Relaxed structures from a DFT study of Ti on Ga's site at the threading edge (a-type) dislocation in GaN (P63mc)

They can include metastable forms and reference structures, such as a clean host or a free molecule. Learned potentials proposed many of the starting structures, and made any amorphous part.

The defect in the perfect supercell (Ga335N336Ti, charge -1, net moment 1 μB), relaxed in r2SCAN:
672
Lattice="17.5099 -19.2996 0 20.6935 19.2996 0 0 0 10.3674" pbc="T T T"
Ga 15.901 -14.67 0.002
Ga 19.119 -14.67 0.002
N 22.287 -14.702 1.948
N 11.142 -11.946 1.948
N 23.878 -11.945 1.948
N 9.55 -9.19 1.948
N 12.732 -9.187 1.949
N 15.917 -9.186 1.949
N 19.103 -9.186 1.949
N 22.287 -9.186 1.949
N 25.47 -9.189 1.948
N 7.959 -6.433 1.947
N 11.141 -6.431 1.948
N 14.326 -6.431 1.948
N 17.51 -6.43 1.949
N 20.694 -6.431 1.948
N 23.878 -6.431 1.948
N 27.061 -6.433 1.948
N 30.244 -6.434 1.947
N 6.367 -3.677 1.947
N 9.55 -3.675 1.947
N 12.734 -3.675 1.948
N 15.918 -3.674 1.948
N 19.102 -3.674 1.948
N 22.286 -3.675 1.948
N 25.47 -3.675 1.948
N 28.653 -3.676 1.947
N 31.836 -3.678 1.947
N 4.776 -0.92 1.945
N 7.959 -0.919 1.947
N 11.142 -0.918 1.948
N 14.326 -0.918 1.948
N 17.51 -0.918 1.948
N 20.694 -0.918 1.948
N 23.877 -0.918 1.948
N 27.061 -0.919 1.947
N 30.244 -0.919 1.947
N 33.427 -0.921 1.945
N 3.186 1.839 1.946
N 6.369 1.839 1.947
N 9.552 1.839 1.947
N 12.735 1.838 1.948
N 15.918 1.838 1.948
N 19.102 1.838 1.948
N 22.285 1.838 1.948
N 25.469 1.838 1.948
N 28.652 1.838 1.947
N 31.834 1.838 1.947
N 35.017 1.839 1.946
N 7.96 4.596 1.948
N 11.143 4.595 1.948
N 14.326 4.595 1.948
N 17.51 4.594 1.948
N 20.694 4.594 1.947
N 23.877 4.594 1.947
N 27.061 4.595 1.948
N 30.244 4.595 1.948
N 33.427 4.597 1.948
N 9.551 7.353 1.948
N 12.734 7.351 1.948
N 15.918 7.351 1.947
N 19.102 7.351 1.947
N 22.285 7.351 1.947
N 25.469 7.351 1.948
N 28.652 7.352 1.948
N 11.143 10.109 1.948
N 14.326 10.108 1.947
N 17.51 10.107 1.947
N 20.694 10.107 1.947
N 23.877 10.107 1.947
N 27.061 10.108 1.948
N 15.918 12.863 1.947
N 19.102 12.863 1.947
N 22.285 12.863 1.947
N 25.469 12.864 1.947
N 17.509 15.62 1.947
N 20.694 15.62 1.946
N 23.878 15.62 1.947
N 17.51 -17.446 1.967
N 15.915 -14.693 1.954
N 19.105 -14.693 1.954
N 14.323 -11.941 1.95
N 17.51 -11.941 1.95
N 20.697 -11.941 1.95
N 1.593 -0.919 1.951
N 36.611 -0.919 1.951
Ga 14.325 -15.621 2.585
Ga 17.51 -15.613 2.598
Ga 20.695 -15.621 2.585
Ga 12.733 -12.864 2.587
Ga 15.916 -12.856 2.591
Ga 19.104 -12.856 2.591
Ga 22.287 -12.864 2.587
Ga 11.142 -10.108 2.587
Ga 14.324 -10.103 2.588
Ga 17.51 -10.103 2.588
Ga 20.695 -10.103 2.589
Ga 23.878 -10.107 2.587
Ga 27.061 -10.109 2.587
Ga 9.55 -7.352 2.587
Ga 25.47 -7.351 2.587
Ga 28.653 -7.352 2.586
Ga 12.733 -7.349 2.587
Ga 15.918 -7.348 2.587
Ga 19.102 -7.348 2.587
Ga 22.287 -7.349 2.587
Ga 4.776 -4.598 2.586
Ga 7.959 -4.595 2.586
Ga 11.142 -4.594 2.587
Ga 14.326 -4.593 2.587
Ga 17.51 -4.592 2.587
Ga 20.694 -4.593 2.587
Ga 23.878 -4.593 2.587
Ga 27.061 -4.595 2.586
Ga 30.244 -4.596 2.586
Ga 3.185 -1.84 2.585
Ga 6.367 -1.839 2.585
Ga 9.551 -1.838 2.586
Ga 12.734 -1.837 2.586
Ga 15.918 -1.837 2.587
Ga 19.102 -1.837 2.587
Ga 22.286 -1.837 2.587
Ga 25.469 -1.837 2.586
Ga 28.652 -1.838 2.586
Ga 31.836 -1.839 2.585
Ga 35.019 -1.84 2.585
Ga 1.588 0.927 2.587
Ga 4.777 0.918 2.584
Ga 7.96 0.919 2.586
Ga 11.143 0.92 2.586
Ga 14.326 0.92 2.586
Ga 17.51 0.92 2.586
Ga 20.694 0.92 2.586
Ga 23.877 0.919 2.586
Ga 27.06 0.919 2.586
Ga 30.243 0.918 2.586
Ga 33.426 0.917 2.584
Ga 36.615 0.927 2.587
Ga 6.368 3.677 2.586
Ga 9.551 3.676 2.586
Ga 12.734 3.676 2.586
Ga 15.918 3.676 2.586
Ga 19.102 3.676 2.586
Ga 22.285 3.676 2.586
Ga 25.469 3.676 2.586
Ga 28.652 3.676 2.586
Ga 31.836 3.676 2.586
Ga 7.96 6.434 2.587
Ga 11.143 6.433 2.586
Ga 14.326 6.433 2.586
Ga 17.51 6.432 2.586
Ga 20.694 6.432 2.586
Ga 23.877 6.432 2.586
Ga 27.061 6.433 2.586
Ga 30.244 6.433 2.587
Ga 12.734 9.189 2.586
Ga 15.918 9.189 2.586
Ga 19.102 9.188 2.586
Ga 22.285 9.188 2.586
Ga 25.469 9.189 2.586
Ga 28.652 9.19 2.587
Ga 14.326 11.945 2.586
Ga 17.509 11.945 2.586
Ga 20.693 11.945 2.586
Ga 23.877 11.945 2.586
Ga 27.061 11.946 2.586
Ga 15.917 14.702 2.586
Ga 19.102 14.701 2.586
Ga 22.285 14.701 2.586
Ga 20.694 17.459 2.584
N 14.326 -15.621 4.538
N 20.694 -15.621 4.538
N 12.734 -12.865 4.541
N 15.917 -12.86 4.543
N 19.102 -12.86 4.543
N 22.286 -12.864 4.541
N 11.142 -10.108 4.54
N 14.325 -10.105 4.541
N 17.51 -10.105 4.542
N 20.694 -10.105 4.541
N 23.878 -10.108 4.54
N 27.061 -10.109 4.54
N 9.551 -7.352 4.54
N 25.469 -7.351 4.54
N 28.652 -7.353 4.539
N 12.734 -7.35 4.54
N 15.918 -7.349 4.541
N 19.102 -7.349 4.541
N 22.286 -7.349 4.54
N 4.777 -4.598 4.539
N 7.959 -4.595 4.539
N 11.142 -4.594 4.54
N 14.326 -4.593 4.54
N 17.51 -4.593 4.54
N 20.694 -4.593 4.54
N 23.877 -4.593 4.54
N 27.061 -4.595 4.539
N 30.244 -4.596 4.539
N 3.186 -1.842 4.537
N 6.368 -1.839 4.539
N 9.551 -1.838 4.539
N 12.734 -1.837 4.54
N 15.918 -1.837 4.54
N 19.102 -1.837 4.54
N 22.285 -1.837 4.54
N 25.469 -1.837 4.539
N 28.652 -1.838 4.539
N 31.835 -1.839 4.538
N 35.017 -1.842 4.537
N 1.593 0.918 4.548
N 4.778 0.918 4.537
N 7.96 0.919 4.539
N 11.143 0.92 4.539
N 14.326 0.92 4.539
N 17.51 0.92 4.54
N 20.694 0.92 4.54
N 23.877 0.919 4.539
N 27.06 0.919 4.539
N 30.243 0.919 4.539
N 33.426 0.918 4.537
N 36.611 0.918 4.548
N 6.367 3.677 4.54
N 9.551 3.676 4.539
N 12.734 3.676 4.539
N 15.918 3.676 4.539
N 19.102 3.676 4.539
N 22.285 3.676 4.539
N 25.469 3.676 4.539
N 28.653 3.676 4.539
N 31.836 3.676 4.54
N 7.959 6.434 4.54
N 11.142 6.433 4.54
N 14.326 6.433 4.539
N 17.51 6.432 4.539
N 20.694 6.432 4.539
N 23.877 6.432 4.539
N 27.061 6.433 4.539
N 30.244 6.433 4.54
N 12.734 9.189 4.539
N 15.918 9.189 4.539
N 19.101 9.189 4.539
N 22.285 9.189 4.539
N 25.469 9.189 4.539
N 28.653 9.19 4.54
N 14.325 11.945 4.539
N 17.509 11.945 4.539
N 20.694 11.945 4.539
N 23.878 11.945 4.539
N 27.062 11.946 4.539
N 15.917 14.701 4.539
N 19.101 14.701 4.539
N 22.286 14.701 4.539
N 20.694 17.457 4.536
N 17.51 -15.618 4.553
Ga 17.51 -17.461 5.186
Ga 15.914 -14.699 5.179
Ga 19.106 -14.698 5.179
Ga 22.286 -14.703 5.179
Ga 11.142 -11.946 5.179
Ga 14.324 -11.943 5.18
Ga 17.51 -11.942 5.182
Ga 20.696 -11.942 5.18
Ga 23.878 -11.946 5.179
Ga 9.55 -9.19 5.178
Ga 12.733 -9.187 5.179
Ga 15.918 -9.186 5.18
Ga 19.102 -9.186 5.18
Ga 22.287 -9.187 5.179
Ga 25.47 -9.189 5.178
Ga 7.959 -6.433 5.178
Ga 11.142 -6.431 5.178
Ga 14.326 -6.431 5.179
Ga 17.51 -6.43 5.179
Ga 20.694 -6.43 5.179
Ga 23.878 -6.431 5.179
Ga 27.061 -6.433 5.178
Ga 30.244 -6.434 5.178
Ga 6.367 -3.677 5.177
Ga 9.55 -3.675 5.178
Ga 12.734 -3.675 5.178
Ga 15.918 -3.674 5.179
Ga 19.102 -3.674 5.179
Ga 22.286 -3.674 5.178
Ga 25.469 -3.675 5.178
Ga 28.653 -3.676 5.178
Ga 31.836 -3.678 5.177
Ga 1.592 -0.926 5.172
Ga 4.776 -0.92 5.177
Ga 7.959 -0.919 5.177
Ga 11.142 -0.918 5.178
Ga 14.326 -0.918 5.178
Ga 17.51 -0.918 5.178
Ga 20.694 -0.918 5.178
Ga 23.877 -0.918 5.178
Ga 27.061 -0.919 5.178
Ga 30.244 -0.92 5.177
Ga 33.427 -0.921 5.177
Ga 36.611 -0.926 5.172
Ga 3.187 1.839 5.174
Ga 6.368 1.838 5.177
Ga 9.551 1.838 5.178
Ga 12.735 1.838 5.178
Ga 15.918 1.838 5.178
Ga 19.102 1.838 5.178
Ga 22.285 1.838 5.178
Ga 25.469 1.838 5.178
Ga 28.652 1.838 5.178
Ga 31.835 1.838 5.177
Ga 35.016 1.839 5.174
Ga 7.959 4.596 5.178
Ga 11.143 4.595 5.178
Ga 14.326 4.595 5.178
Ga 17.51 4.595 5.178
Ga 20.694 4.595 5.178
Ga 23.877 4.595 5.178
Ga 27.061 4.595 5.178
Ga 30.244 4.595 5.178
Ga 33.427 4.596 5.179
Ga 9.551 7.353 5.178
Ga 12.734 7.352 5.178
Ga 15.918 7.351 5.178
Ga 19.102 7.351 5.178
Ga 22.285 7.351 5.178
Ga 25.469 7.351 5.178
Ga 28.652 7.352 5.178
Ga 11.143 10.109 5.178
Ga 14.326 10.108 5.178
Ga 17.51 10.107 5.178
Ga 20.694 10.107 5.178
Ga 23.877 10.107 5.178
Ga 27.061 10.108 5.178
Ga 15.917 12.864 5.177
Ga 19.101 12.863 5.177
Ga 22.285 12.863 5.177
Ga 25.469 12.864 5.178
Ga 17.509 15.62 5.176
Ga 20.693 15.62 5.177
Ga 23.878 15.62 5.176
N 15.913 -14.696 7.133
N 19.107 -14.696 7.132
N 22.286 -14.702 7.133
N 11.142 -11.946 7.132
N 14.323 -11.942 7.133
N 17.51 -11.943 7.135
N 20.697 -11.942 7.133
N 23.878 -11.945 7.132
N 9.55 -9.19 7.132
N 12.733 -9.187 7.132
N 15.917 -9.187 7.133
N 19.102 -9.187 7.133
N 22.287 -9.187 7.132
N 25.47 -9.189 7.132
N 7.959 -6.434 7.131
N 11.142 -6.431 7.131
N 14.326 -6.431 7.132
N 17.51 -6.431 7.132
N 20.694 -6.431 7.132
N 23.878 -6.431 7.132
N 27.061 -6.433 7.131
N 30.244 -6.434 7.131
N 6.367 -3.677 7.131
N 9.55 -3.676 7.131
N 12.734 -3.675 7.131
N 15.918 -3.674 7.132
N 19.102 -3.674 7.132
N 22.286 -3.675 7.132
N 25.47 -3.675 7.131
N 28.653 -3.676 7.131
N 31.836 -3.678 7.13
N 1.593 -0.933 7.123
N 4.775 -0.92 7.13
N 7.959 -0.919 7.131
N 11.143 -0.918 7.131
N 14.326 -0.918 7.131
N 17.51 -0.918 7.131
N 20.694 -0.918 7.131
N 23.877 -0.918 7.131
N 27.061 -0.919 7.131
N 30.244 -0.92 7.131
N 33.428 -0.921 7.13
N 36.61 -0.933 7.123
N 3.192 1.842 7.125
N 6.37 1.839 7.13
N 9.552 1.839 7.131
N 12.735 1.838 7.131
N 15.918 1.838 7.131
N 19.102 1.838 7.131
N 22.285 1.838 7.131
N 25.469 1.838 7.131
N 28.651 1.838 7.131
N 31.833 1.838 7.13
N 35.011 1.842 7.125
N 7.96 4.596 7.131
N 11.143 4.595 7.131
N 14.326 4.595 7.131
N 17.51 4.594 7.131
N 20.694 4.594 7.131
N 23.877 4.594 7.131
N 27.061 4.595 7.131
N 30.244 4.595 7.131
N 33.427 4.597 7.133
N 9.551 7.353 7.131
N 12.734 7.351 7.131
N 15.918 7.351 7.131
N 19.102 7.35 7.131
N 22.285 7.35 7.131
N 25.469 7.351 7.131
N 28.652 7.352 7.131
N 11.143 10.109 7.131
N 14.326 10.107 7.131
N 17.51 10.106 7.131
N 20.694 10.106 7.131
N 23.877 10.107 7.131
N 27.061 10.108 7.131
N 15.917 12.862 7.13
N 19.101 12.862 7.13
N 22.286 12.862 7.13
N 25.47 12.863 7.13
N 17.508 15.617 7.129
N 20.694 15.617 7.13
N 23.879 15.617 7.129
N 17.51 -17.46 7.159
Ga 14.325 -15.623 7.771
Ga 17.51 -15.601 7.764
Ga 20.695 -15.622 7.771
Ga 12.733 -12.864 7.771
Ga 15.915 -12.857 7.773
Ga 19.105 -12.857 7.773
Ga 22.287 -12.864 7.771
Ga 11.142 -10.108 7.771
Ga 14.324 -10.104 7.771
Ga 17.51 -10.104 7.772
Ga 20.696 -10.104 7.771
Ga 23.878 -10.107 7.771
Ga 27.061 -10.109 7.77
Ga 9.551 -7.352 7.77
Ga 25.469 -7.351 7.77
Ga 28.652 -7.353 7.77
Ga 12.733 -7.349 7.771
Ga 15.918 -7.348 7.771
Ga 19.102 -7.348 7.771
Ga 22.287 -7.349 7.771
Ga 4.777 -4.599 7.769
Ga 7.959 -4.596 7.77
Ga 11.142 -4.594 7.77
Ga 14.326 -4.593 7.77
Ga 17.51 -4.593 7.771
Ga 20.694 -4.593 7.771
Ga 23.878 -4.593 7.77
Ga 27.061 -4.595 7.77
Ga 30.244 -4.596 7.769
Ga 3.186 -1.846 7.768
Ga 6.368 -1.839 7.769
Ga 9.551 -1.838 7.77
Ga 12.734 -1.837 7.77
Ga 15.918 -1.837 7.77
Ga 19.102 -1.837 7.77
Ga 22.286 -1.837 7.77
Ga 25.469 -1.837 7.77
Ga 28.652 -1.838 7.769
Ga 31.835 -1.84 7.769
Ga 35.017 -1.846 7.768
Ga 1.613 0.903 7.753
Ga 4.78 0.918 7.768
Ga 7.961 0.919 7.769
Ga 11.143 0.919 7.77
Ga 14.326 0.92 7.77
Ga 17.51 0.92 7.77
Ga 20.694 0.92 7.77
Ga 23.877 0.919 7.77
Ga 27.06 0.919 7.77
Ga 30.242 0.918 7.769
Ga 33.423 0.918 7.768
Ga 36.59 0.903 7.753
Ga 6.368 3.677 7.769
Ga 9.551 3.676 7.77
Ga 12.734 3.676 7.77
Ga 15.918 3.676 7.77
Ga 19.102 3.676 7.77
Ga 22.285 3.676 7.77
Ga 25.469 3.676 7.77
Ga 28.652 3.676 7.77
Ga 31.835 3.676 7.769
Ga 7.96 6.434 7.77
Ga 11.143 6.433 7.77
Ga 14.326 6.432 7.77
Ga 17.51 6.432 7.77
Ga 20.694 6.432 7.77
Ga 23.877 6.432 7.77
Ga 27.061 6.433 7.77
Ga 30.244 6.433 7.77
Ga 12.734 9.189 7.77
Ga 15.918 9.188 7.77
Ga 19.101 9.188 7.769
Ga 22.285 9.188 7.77
Ga 25.469 9.189 7.77
Ga 28.653 9.19 7.77
Ga 14.325 11.945 7.769
Ga 17.509 11.944 7.769
Ga 20.693 11.944 7.769
Ga 23.878 11.944 7.769
Ga 27.061 11.945 7.77
Ga 15.916 14.7 7.769
Ga 19.101 14.7 7.769
Ga 22.286 14.7 7.769
Ga 20.694 17.455 7.77
N 14.328 -15.625 9.726
N 20.692 -15.624 9.726
N 17.51 -15.534 9.722
N 12.733 -12.864 9.725
N 22.286 -12.864 9.725
N 15.909 -12.841 9.726
N 19.111 -12.841 9.726
N 11.142 -10.108 9.724
N 14.323 -10.099 9.724
N 17.51 -10.1 9.725
N 20.697 -10.098 9.724
N 23.878 -10.107 9.724
N 27.061 -10.109 9.723
N 9.551 -7.352 9.723
N 25.469 -7.351 9.723
N 28.652 -7.353 9.723
N 12.733 -7.347 9.724
N 15.918 -7.347 9.724
N 19.102 -7.347 9.724
N 22.287 -7.347 9.724
N 4.78 -4.603 9.722
N 7.96 -4.596 9.723
N 11.143 -4.593 9.723
N 14.326 -4.592 9.723
N 17.51 -4.592 9.724
N 20.694 -4.592 9.724
N 23.878 -4.593 9.723
N 27.06 -4.595 9.723
N 30.243 -4.597 9.723
N 3.195 -1.859 9.721
N 35.008 -1.859 9.721
N 6.37 -1.841 9.722
N 9.552 -1.838 9.723
N 12.735 -1.837 9.723
N 15.918 -1.836 9.723
N 19.102 -1.836 9.723
N 22.285 -1.837 9.723
N 25.469 -1.837 9.723
N 28.651 -1.839 9.723
N 31.833 -1.841 9.722
N 1.639 0.869 9.697
N 4.787 0.917 9.721
N 7.963 0.919 9.722
N 11.144 0.919 9.723
N 14.327 0.92 9.723
N 17.51 0.92 9.723
N 20.694 0.92 9.723
N 23.877 0.919 9.723
N 27.059 0.919 9.723
N 30.24 0.918 9.722
N 33.416 0.916 9.721
N 36.564 0.869 9.697
N 6.369 3.677 9.723
N 9.551 3.677 9.723
N 12.734 3.676 9.723
N 15.918 3.676 9.723
N 19.102 3.676 9.723
N 22.285 3.676 9.723
N 25.469 3.676 9.723
N 28.652 3.676 9.723
N 31.835 3.676 9.723
N 7.96 6.434 9.723
N 11.143 6.433 9.723
N 14.326 6.432 9.723
N 17.51 6.432 9.723
N 20.694 6.432 9.723
N 23.877 6.432 9.723
N 27.061 6.433 9.723
N 30.244 6.433 9.723
N 12.734 9.189 9.723
N 15.917 9.188 9.723
N 19.101 9.188 9.723
N 22.285 9.188 9.723
N 25.469 9.188 9.723
N 28.653 9.189 9.723
N 14.324 11.944 9.723
N 17.509 11.943 9.723
N 20.694 11.943 9.722
N 23.878 11.944 9.723
N 27.063 11.944 9.723
N 15.913 14.696 9.722
N 19.1 14.697 9.722
N 22.287 14.697 9.722
N 20.694 17.452 9.724
Ti 17.51 -17.434 10.289
Ga 22.288 -14.704 10.362
Ga 11.141 -11.946 10.363
Ga 14.318 -11.933 10.365
Ga 17.51 -11.936 10.364
Ga 20.702 -11.933 10.365
Ga 23.879 -11.946 10.363
Ga 9.55 -9.19 10.362
Ga 12.731 -9.184 10.363
Ga 15.917 -9.184 10.363
Ga 19.103 -9.184 10.363
Ga 22.289 -9.184 10.363
Ga 25.47 -9.189 10.362
Ga 7.959 -6.434 10.362
Ga 11.141 -6.431 10.362
Ga 14.325 -6.43 10.362
Ga 17.51 -6.429 10.363
Ga 20.695 -6.429 10.363
Ga 23.879 -6.43 10.362
Ga 27.061 -6.433 10.362
Ga 30.244 -6.435 10.361
Ga 6.368 -3.678 10.361
Ga 9.551 -3.675 10.362
Ga 12.734 -3.674 10.362
Ga 15.918 -3.674 10.362
Ga 19.102 -3.674 10.362
Ga 22.286 -3.674 10.362
Ga 25.47 -3.675 10.362
Ga 28.652 -3.677 10.361
Ga 31.835 -3.679 10.361
Ga 1.606 -0.945 10.364
Ga 4.778 -0.923 10.359
Ga 7.96 -0.919 10.361
Ga 11.143 -0.918 10.362
Ga 14.326 -0.918 10.362
Ga 17.51 -0.918 10.362
Ga 20.694 -0.918 10.362
Ga 23.877 -0.918 10.362
Ga 27.06 -0.919 10.362
Ga 30.243 -0.92 10.361
Ga 33.426 -0.924 10.359
Ga 36.597 -0.945 10.365
Ga 3.196 1.83 10.36
Ga 6.373 1.838 10.362
Ga 9.553 1.838 10.362
Ga 12.735 1.838 10.362
Ga 15.918 1.838 10.362
Ga 19.102 1.838 10.362
Ga 22.285 1.838 10.362
Ga 25.468 1.838 10.362
Ga 28.65 1.838 10.362
Ga 31.83 1.838 10.362
Ga 35.008 1.829 10.36
Ga 7.96 4.596 10.362
Ga 11.143 4.595 10.362
Ga 14.326 4.595 10.362
Ga 17.51 4.595 10.362
Ga 20.693 4.594 10.362
Ga 23.877 4.594 10.362
Ga 27.06 4.595 10.362
Ga 30.243 4.595 10.362
Ga 33.426 4.596 10.362
Ga 9.552 7.353 10.362
Ga 12.734 7.351 10.362
Ga 15.918 7.351 10.362
Ga 19.102 7.35 10.362
Ga 22.285 7.35 10.362
Ga 25.469 7.351 10.362
Ga 28.652 7.352 10.362
Ga 11.143 10.109 10.362
Ga 14.325 10.107 10.362
Ga 17.509 10.106 10.361
Ga 20.693 10.106 10.361
Ga 23.877 10.106 10.361
Ga 27.061 10.107 10.362
Ga 15.916 12.86 10.361
Ga 19.101 12.861 10.361
Ga 22.285 12.861 10.361
Ga 25.471 12.861 10.362
Ga 17.505 15.61 10.362
Ga 20.693 15.614 10.36
Ga 23.882 15.61 10.362
